Relaxed surfaces of Ta2Cr2C3 (R-3m)

Miller indices refer to the conventional cell with roughly a = 3.0 Å, c = 27.5 Å. A slab's termination, or an adsorbate's site, needn't be the most stable one. Unless it was free, the lattice is the bulk crystal's, which may come from another functional.

A (10-17) slab (15 C, 10 Cr and 10 Ta atoms), relaxed in PBEsol:
35
Lattice="3.017 0 0 -1.5085 11.1771 0 0 0 24.1209" pbc="T T F"
C 1.509 2.551 7.551
C 1.509 5.761 7.617
Ta 0 4.131 7.73
C 0 10.554 7.701
Ta 0 0.979 7.76
Cr 0 6.974 8.019
Cr 1.509 9.39 8.006
Ta 1.509 2.429 9.849
C 0 4.021 9.811
Cr 0 10.808 9.766
C 0 0.86 9.868
Ta 1.509 5.638 9.879
C 0 7.22 9.904
Cr 1.509 8.482 10.049
Cr 0 1.081 11.839
C 1.509 2.274 12.045
Ta 0 3.883 12.036
C 1.509 5.476 12.06
Ta 0 7.07 12.085
C 1.509 8.679 12.075
Cr 0 9.872 12.282
Cr 1.509 2.471 14.072
C 0 3.733 14.217
Ta 1.509 5.315 14.242
C 0 6.932 14.309
Ta 1.509 8.524 14.272
C 0 10.093 14.253
Cr 0 0.145 14.355
Cr 1.509 1.563 16.115
Cr 0 3.978 16.102
C 0 0.399 16.42
Ta 0 6.822 16.391
Ta 0 9.973 16.361
C 1.509 5.192 16.504
C 1.509 8.402 16.57

A (0001) slab (6 C, 4 Cr and 4 Ta atoms), relaxed in PBEsol:
14
Lattice="3.017 0 0 -1.5085 2.6128 0 0 0 31.4521" pbc="T T F"
Cr 0 0 7.473
C 0 1.742 8.319
Ta 1.509 0.871 9.694
C 0 0 11.041
Ta 0 1.742 12.392
C 1.509 0.871 13.737
Cr 0 0 14.634
Cr 0 1.742 16.818
C 1.509 0.871 17.715
Ta 0 0 19.06
C 0 1.742 20.411
Ta 1.509 0.871 21.758
C 0 0 23.133
Cr 0 1.742 23.979

A (1 0 -1 10) slab (18 C, 12 Cr and 12 Ta atoms), relaxed in PBEsol:
42
Lattice="3.017 0 0 0 12.7911 0 0 0 25.5915" pbc="T T F"
C 0 8.735 7.387
Cr 1.509 9.923 7.561
Ta 1.509 7.147 7.808
C 0 5.579 7.887
Ta 1.509 4.08 8.369
C 0 2.497 8.571
Cr 1.509 1.393 9.047
C 1.509 10.647 9.325
Cr 0 11.962 9.501
Ta 0 9.047 9.639
C 1.509 7.43 9.87
Ta 0 5.862 10.181
C 1.509 4.318 10.466
Cr 0 3.085 10.578
Cr 1.509 0.845 11.266
C 0 12.377 11.349
Ta 1.509 10.8 11.558
C 0 9.236 11.829
Ta 1.509 7.664 12.072
Cr 1.509 4.86 12.375
C 0 6.074 12.365
C 1.509 1.38 13.227
Cr 0 2.594 13.217
Ta 0 12.581 13.52
C 1.509 11.009 13.763
Ta 0 9.445 14.034
C 1.509 7.869 14.242
Cr 0 6.609 14.325
Cr 1.509 4.369 15.014
C 0 3.136 15.126
Ta 1.509 1.592 15.41
C 0 0.024 15.721
Ta 1.509 11.198 15.953
Cr 1.509 8.283 16.091
C 0 9.598 16.267
Cr 0 6.061 16.545
C 1.509 4.957 17.02
Ta 0 3.374 17.223
C 1.509 1.875 17.705
Ta 0 0.307 17.783
Cr 0 10.322 18.031
C 1.509 11.51 18.204

A (10-14) slab (15 C, 10 Cr and 10 Ta atoms), relaxed in PBEsol:
35
Lattice="3.017 0 0 0 9.9948 0 0 0 27.0897" pbc="T T F"
C 1.509 3.968 8.04
Cr 0 2.802 8.146
Ta 0 5.545 8.427
C 1.509 7.122 8.528
Ta 0 8.649 9.026
C 1.509 0.268 9.199
Cr 0 1.431 9.81
Cr 1.509 3.836 10.129
C 0 5.017 10.466
Ta 1.509 6.56 10.767
C 0 8.133 11.039
Ta 1.509 9.704 11.452
C 0 1.244 11.794
Cr 1.509 2.39 12.224
Cr 0 4.833 12.435
C 1.509 5.961 12.883
Ta 0 7.534 13.173
C 1.509 9.084 13.545
Ta 0 0.64 13.917
C 1.509 2.212 14.206
Cr 0 3.341 14.655
Cr 1.509 5.783 14.865
C 0 6.93 15.295
Ta 1.509 8.464 15.638
C 0 0.04 16.051
Ta 1.509 1.613 16.323
C 0 3.156 16.624
Cr 1.509 4.338 16.96
Cr 0 6.742 17.279
C 1.509 7.905 17.89
Ta 0 9.519 18.064
C 1.509 1.051 18.562
Ta 0 2.628 18.663
Cr 0 5.371 18.943
C 1.509 4.205 19.05
